Relaxed point defects in FeNi7 (Fm-3m)

Each is one defect in a periodic cell, named by the atoms that it adds and removes. Nearby atoms may have rearranged, and its site needn't be the most stable one. Unless it was free, the lattice is the bulk crystal's, which may come from another functional.

One Fe vacancy (Fe7Ni56, net moment 61.4 μB), relaxed in r2SCAN:
63
Lattice="6.9914 0 -6.9914 -6.9914 -6.9914 0 0 6.9914 -6.9914" pbc="T T T"
Ni 0 0 -10.511
Ni 1.747 1.747 -10.49
Ni 3.496 3.496 -10.487
Ni 5.245 5.245 -10.49
Ni 0 -1.748 -8.74
Ni -1.748 0 -8.74
Ni 1.748 0 -8.74
Ni 0 1.748 -8.74
Ni 3.499 1.747 -8.738
Ni 1.747 3.499 -8.738
Ni 5.245 3.492 -8.738
Ni 3.492 5.245 -8.738
Ni 0 -3.52 -6.991
Ni -1.748 -1.748 -6.991
Ni 1.748 -1.748 -6.991
Ni -3.52 0 -6.991
Fe 0 0 -6.991
Ni 3.52 0 -6.991
Ni -1.748 1.748 -6.991
Ni 1.748 1.748 -6.991
Ni 5.265 1.727 -6.991
Ni 0 3.52 -6.991
Fe 3.496 3.496 -6.991
Ni 1.727 5.265 -6.991
Ni 0 -5.265 -5.265
Ni -5.265 0 -5.265
Ni 5.265 0 -5.265
Ni 0 5.265 -5.265
Ni -1.747 -3.499 -5.245
Ni 1.747 -3.499 -5.245
Ni -3.499 -1.747 -5.245
Ni 0 -1.748 -5.243
Ni 3.499 -1.747 -5.245
Ni -1.748 0 -5.243
Ni 1.748 0 -5.243
Ni -3.499 1.747 -5.245
Ni 0 1.748 -5.243
Ni 3.499 1.747 -5.245
Ni -1.747 3.499 -5.245
Ni 1.747 3.499 -5.245
Ni -1.747 -5.245 -3.499
Ni -3.496 -3.496 -3.496
Fe 0 -3.496 -3.496
Ni -5.245 -1.747 -3.499
Ni -1.747 -1.747 -3.492
Ni 1.747 -1.747 -3.492
Fe -3.496 0 -3.496
Ni 0 0 -3.471
Fe 3.496 0 -3.496
Ni -1.747 1.747 -3.492
Ni 1.747 1.747 -3.492
Fe 0 3.496 -3.496
Ni -3.499 -5.245 -1.747
Ni -5.245 -3.499 -1.747
Ni -1.747 -3.492 -1.747
Ni -3.492 -1.747 -1.747
Ni 0 -1.727 -1.727
Ni -1.727 0 -1.727
Ni 1.727 0 -1.727
Ni 0 1.727 -1.727
Ni -5.265 -5.265 0
Fe -3.496 -3.496 0
Ni -1.727 -1.727 0

One interstitial H atom (Fe8HNi56, net moment 63.9 μB), relaxed in r2SCAN with the lattice free:
65
Lattice="6.9985 0 -6.9985 -6.9985 -6.9985 0 0 6.9985 -6.9985" pbc="T T T"
Ni 1.749 3.492 -12.251
Ni 3.499 5.243 -12.251
Ni -0.003 1.744 -12.248
Ni 5.247 6.994 -12.248
Ni -0.002 -0.005 -10.499
Ni -1.752 1.744 -10.499
Ni 1.749 1.742 -10.501
Ni 3.508 3.484 -10.509
Ni 5.25 5.243 -10.501
Ni 3.499 1.742 -8.75
Ni 5.25 3.492 -8.75
Ni -3.471 -1.755 -8.749
Ni -0.001 -1.755 -8.749
Ni -1.749 -0.003 -8.748
Ni 1.748 -0.006 -8.749
Ni -3.499 1.747 -8.748
Ni -0.004 1.742 -8.748
Ni -1.755 3.492 -8.748
Ni 1.748 3.464 -8.749
H 1.748 5.244 -8.749
Ni -0.002 -3.504 -6.999
Ni -5.251 -1.755 -6.969
Ni -1.749 -1.754 -6.997
Ni 1.748 -1.755 -7
Ni -3.491 0.005 -6.989
Fe -0.002 -0.006 -7
Ni 3.497 -0.005 -6.999
Fe 6.987 0.004 -6.99
Ni -5.25 1.747 -6.997
Ni -1.752 1.744 -6.999
Ni 1.746 1.742 -6.997
Ni 5.247 1.744 -6.999
Ni -0.013 3.484 -6.989
Fe 3.507 3.485 -6.99
Ni -1.755 5.243 -6.997
Ni -0.004 -1.754 -5.253
Ni 1.746 -0.003 -5.253
Ni -1.752 -3.505 -5.25
Ni -3.499 -1.754 -5.247
Ni -5.25 -0.003 -5.247
Ni -1.752 -0.005 -5.25
Ni -3.501 1.744 -5.25
Ni -0.002 1.744 -5.25
Ni 3.498 1.744 -5.25
Ni -1.752 3.494 -5.25
Ni 1.746 3.492 -5.247
Ni -0.004 5.243 -5.247
Ni -3.501 -3.504 -3.5
Fe -0.012 -3.514 -3.51
Ni -5.251 -1.755 -3.5
Ni -1.755 -1.754 -3.502
Ni 1.748 -1.755 -3.53
Fe -3.502 -0.006 -3.5
Ni -0.013 0.005 -3.511
Fe 3.507 0.004 -3.51
Ni -1.752 1.744 -3.5
Ni 1.746 1.747 -3.502
Fe -0.002 3.495 -3.5
Ni -5.251 -6.974 -1.751
Ni -5.251 -3.504 -1.751
Ni -3.502 -1.755 -1.751
Ni -0.032 -1.755 -1.751
Ni -1.755 -0.003 -1.752
Ni -0.004 1.747 -1.752
Fe -3.502 -3.504 -0.001

One interstitial O atom (Fe8Ni56O, net moment 65.1 μB), relaxed in r2SCAN with the lattice free:
65
Lattice="-7.0263 0 7.0282 0 7.0263 7.0282 0 7.0263 -7.0282" pbc="T T T"
Ni -1.753 5.27 -3.518
Fe -3.502 7.026 -3.524
Ni -1.77 3.532 -1.758
Ni -3.491 5.254 -1.758
Ni -1.746 7.026 -1.76
Ni -3.491 8.798 -1.758
Ni -1.77 10.52 -1.758
Ni -5.116 7.026 -1.739
Ni -1.77 1.773 0.013
Fe -3.51 3.513 0.001
Ni -5.251 5.253 0.013
Ni -1.756 5.267 -0.003
Ni -3.491 7.026 0.009
Ni -5.251 8.799 0.013
Ni -1.756 8.785 -0.003
Fe -3.51 10.539 0
Ni -1.77 12.279 0.013
Fe -7.024 7.026 0.129
Ni -1.778 7.026 1.723
Ni -1.764 0 1.764
Ni -3.51 1.759 1.757
Ni -5.264 3.513 1.757
Ni -1.756 3.512 1.757
Ni -7.024 5.259 1.764
Ni -3.511 5.267 1.757
Ni -5.256 7.026 1.764
Ni -3.511 8.785 1.757
Ni -5.264 10.539 1.757
Ni -1.756 10.539 1.757
Ni -3.51 12.293 1.757
Ni -5.251 1.772 3.493
Ni -1.753 1.756 3.51
Fe -7.024 3.521 3.505
Ni -3.51 3.513 3.508
Ni -5.267 5.27 3.51
Ni -1.77 5.253 3.493
Ni -7.024 7.026 3.509
Fe -3.519 7.026 3.505
Ni -5.267 8.782 3.51
Ni -1.77 8.799 3.493
Fe -7.024 10.531 3.505
Ni -3.51 10.539 3.508
Ni -5.251 12.279 3.493
Ni -7.024 1.907 5.289
Ni -5.251 3.532 5.271
Ni -7.024 5.277 5.268
Ni -3.53 5.254 5.271
Ni -5.275 7.026 5.268
Ni -1.905 7.026 5.289
Ni -7.024 8.775 5.268
Ni -3.53 8.798 5.271
Ni -5.251 10.52 5.271
Ni -7.024 12.145 5.289
Ni -7.024 3.532 7.038
Ni -5.265 5.267 7.025
Fe -7.024 7.026 7.026
Ni -3.53 7.026 7.038
Ni -5.265 8.785 7.025
Ni -7.024 10.52 7.038
Ni -7.024 1.767 8.793
Ni -7.024 5.245 8.751
Ni -5.243 7.026 8.751
Ni -7.024 8.807 8.751
Ni -7.024 7.026 10.356
O -7.024 7.026 12.216

One interstitial Be atom (BeFe8Ni56, net moment 63.3 μB), relaxed in r2SCAN with the lattice free:
65
Lattice="7.0254 0 -7.0254 -7.0254 -7.0254 0 0 7.0254 -7.0254" pbc="T T T"
Ni 1.764 1.761 -13.875
Ni 0.006 0.003 -10.55
Ni 3.522 3.519 -10.55
Ni 5.276 5.273 -10.554
Ni 1.764 1.761 -10.546
Ni 1.764 -3.322 -8.792
Ni -0.011 -1.732 -8.79
Ni -1.729 -0.014 -8.79
Ni 1.764 0.007 -8.792
Ni -3.319 1.761 -8.792
Ni 0.01 1.761 -8.792
Ni 3.518 1.761 -8.792
Ni 6.847 1.761 -8.792
Ni 1.764 3.515 -8.792
Ni 5.256 3.535 -8.79
Ni 3.538 5.253 -8.79
Ni 1.764 6.844 -8.792
Fe -3.505 -3.508 -7.036
Ni 0 -3.501 -7.029
Ni -1.749 -1.752 -7.031
Ni 1.762 -1.732 -7.018
Ni -3.498 -0.003 -7.029
Fe 0.007 0.004 -7.036
Ni 3.522 0.003 -7.034
Ni -1.729 1.759 -7.018
Ni 1.764 1.761 -7.038
Ni 5.256 1.763 -7.018
Ni 0.006 3.519 -7.034
Ni 1.766 5.253 -7.018
Ni -0.011 -5.263 -5.259
Ni -1.749 -3.504 -5.279
Ni 1.762 -3.49 -5.259
Ni -3.501 -1.752 -5.279
Ni 0.003 -1.752 -5.279
Ni 3.526 -1.752 -5.279
Ni -5.26 -0.014 -5.259
Ni -1.749 0 -5.279
Ni 1.762 -0.014 -5.3
Ni 5.276 -0.001 -5.279
Ni -3.487 1.759 -5.259
Ni -0.011 1.759 -5.3
Ni 3.538 1.763 -5.3
Ni -1.749 3.523 -5.279
Ni 1.766 3.535 -5.3
Ni 0.002 5.273 -5.279
Ni 1.764 1.761 -3.709
Ni -1.729 -5.263 -3.541
Ni -3.498 -3.501 -3.53
Fe 0.007 -3.508 -3.523
Ni -1.749 -1.752 -3.528
Ni 1.762 -1.772 -3.541
Ni -5.26 -1.732 -3.541
Fe -3.505 0.004 -3.523
Ni 0 -0.003 -3.53
Fe 3.524 0.001 -3.527
Ni -1.769 1.759 -3.541
Fe 0.004 3.521 -3.527
Be -5.262 -5.265 -1.767
Ni -1.729 -3.49 -1.769
Ni -0.011 -1.772 -1.769
Ni -3.487 -1.732 -1.769
Ni -1.769 -0.014 -1.769
Fe -3.502 -3.505 -0.007
Ni -1.749 -1.752 -0.005
Fe 0.004 0.001 -0.007

One interstitial F atom (FFe8Ni56, net moment 64.5 μB), relaxed in r2SCAN with the lattice free:
65
Lattice="7.0389 -0.0069 -7.0389 -7.0389 -7.0389 -0.0069 -0.0069 7.0389 -7.0389" pbc="T T T"
Ni 1.946 1.943 -13.886
Fe 6.861 6.858 -13.91
Ni 1.765 -0.015 -12.303
Ni -0.012 1.762 -12.303
Ni 1.752 3.554 -12.275
Ni -0.001 -0.004 -10.565
Ni 1.754 1.751 -10.56
Ni 3.514 3.51 -10.562
Ni 1.752 5.223 -10.606
Ni 5.275 5.272 -10.563
Ni 6.837 1.943 -8.994
Ni 1.946 6.834 -8.994
Ni 1.767 -3.496 -8.816
Ni -0.004 -1.765 -8.809
Ni -1.762 -0.007 -8.809
Ni 1.755 -0.009 -8.804
Ni 5.254 -0.015 -8.814
Ni -3.493 1.764 -8.816
Ni -0.006 1.752 -8.804
Ni 3.511 1.751 -8.803
Ni 1.754 3.508 -8.803
Ni 5.226 3.554 -8.801
Ni 3.557 5.223 -8.801
Ni -0.012 5.251 -8.814
Ni -0.008 -3.504 -7.041
Ni -1.757 -1.76 -7.044
Ni 1.76 -1.765 -7.044
Ni -3.501 -0.011 -7.041
Fe -0.001 -0.005 -7.047
Ni 3.516 -0.004 -7.048
Ni -1.762 1.757 -7.044
Ni 1.755 1.752 -7.043
Ni 5.254 1.762 -7.037
Ni -0.001 3.513 -7.048
Fe 3.515 3.512 -7.036
Ni 1.765 5.251 -7.037
Ni -1.76 -3.523 -5.289
Ni -3.52 -1.763 -5.289
Ni -0.005 -1.76 -5.292
Ni 3.521 -1.767 -5.285
Ni -1.757 -0.008 -5.292
Ni 1.76 -0.007 -5.287
Ni 5.249 -0.003 -5.252
Ni -0.004 1.757 -5.287
Ni 3.517 1.76 -5.281
Ni -1.763 3.518 -5.285
Ni 1.763 3.514 -5.281
Ni 0 5.246 -5.252
Ni -3.482 1.756 -5.236
Fe 3.559 -0.006 -3.562
Ni -1.813 1.756 -3.567
Ni 1.767 1.764 -3.556
Fe -0.003 3.556 -3.562
Ni -1.761 -5.279 -3.527
Ni -3.519 -3.522 -3.53
Fe -0.006 -3.527 -3.525
Ni -5.275 -1.764 -3.527
Ni -1.76 -1.763 -3.529
Fe -3.523 -0.009 -3.525
Ni -0.008 -0.011 -3.548
Ni -1.761 -3.525 -1.773
Ni -3.522 -1.764 -1.773
F -6.12 -6.123 -0.929
Fe -3.48 -3.483 -0.007
Ni -1.79 -1.793 -0.01

One interstitial Al atom (AlFe8Ni56, net moment 62.5 μB), relaxed in r2SCAN with the lattice free:
65
Lattice="-7.1064 0 7.0415 0 7.0415 7.0415 0 7.0415 -7.0415" pbc="T T T"
Ni -1.716 7.04 -5.064
Ni -0.055 7.04 -3.511
Ni -0.046 5.253 -1.792
Ni -1.828 7.04 -1.774
Ni -0.046 8.828 -1.792
Ni -1.716 1.982 -0.005
Ni -0.055 3.535 -0.005
Ni -1.828 5.271 -0.005
Ni -3.586 7.04 -0.005
Al -0.059 7.04 -0.005
Ni -1.828 8.81 -0.005
Ni -0.055 10.546 -0.005
Ni -1.716 12.099 -0.005
Ni -0.03 1.771 1.767
Ni -5.355 3.535 1.785
Ni -1.828 3.533 1.786
Ni -3.598 5.278 1.757
Ni -0.046 5.253 1.782
Ni -5.377 7.04 1.757
Ni -1.828 7.04 1.765
Ni -3.598 8.803 1.757
Ni -0.046 8.828 1.782
Ni -5.355 10.546 1.785
Ni -1.828 10.548 1.786
Ni -0.03 12.31 1.767
Ni -5.355 1.789 3.531
Ni -1.828 1.79 3.529
Ni -3.589 3.52 3.516
Fe -0.037 3.52 3.516
Ni -1.828 5.25 3.502
Ni -5.355 5.251 3.501
Fe -3.59 7.04 3.493
Ni -0.055 7.04 3.501
Ni -5.355 8.83 3.501
Ni -1.828 8.831 3.502
Ni -3.589 10.561 3.516
Fe -0.037 10.561 3.516
Ni -5.355 12.292 3.531
Ni -1.828 12.291 3.529
Ni -5.449 7.04 5.05
Ni -1.716 7.04 5.054
Ni -5.355 3.504 5.247
Ni -1.828 3.506 5.246
Ni -5.355 10.576 5.247
Ni -1.828 10.575 5.246
Ni -3.598 1.761 5.274
Ni -3.586 5.332 5.328
Ni -0.03 5.269 5.265
Ni -3.586 8.749 5.328
Ni -0.03 8.812 5.265
Ni -3.598 12.32 5.274
Ni -5.377 1.761 7.037
Fe -3.59 3.497 7.037
Ni -5.449 5.054 7.037
Fe -4.586 7.04 7.037
Ni -2.589 7.04 7.037
Fe -0.022 7.04 7.037
Ni -5.449 9.027 7.037
Fe -3.59 10.584 7.037
Ni -5.377 12.32 7.037
Ni -3.586 5.332 8.745
Ni -3.586 8.749 8.745
Ni -5.449 7.04 9.023
Fe -3.59 7.04 10.58
Ni -5.377 7.04 12.316
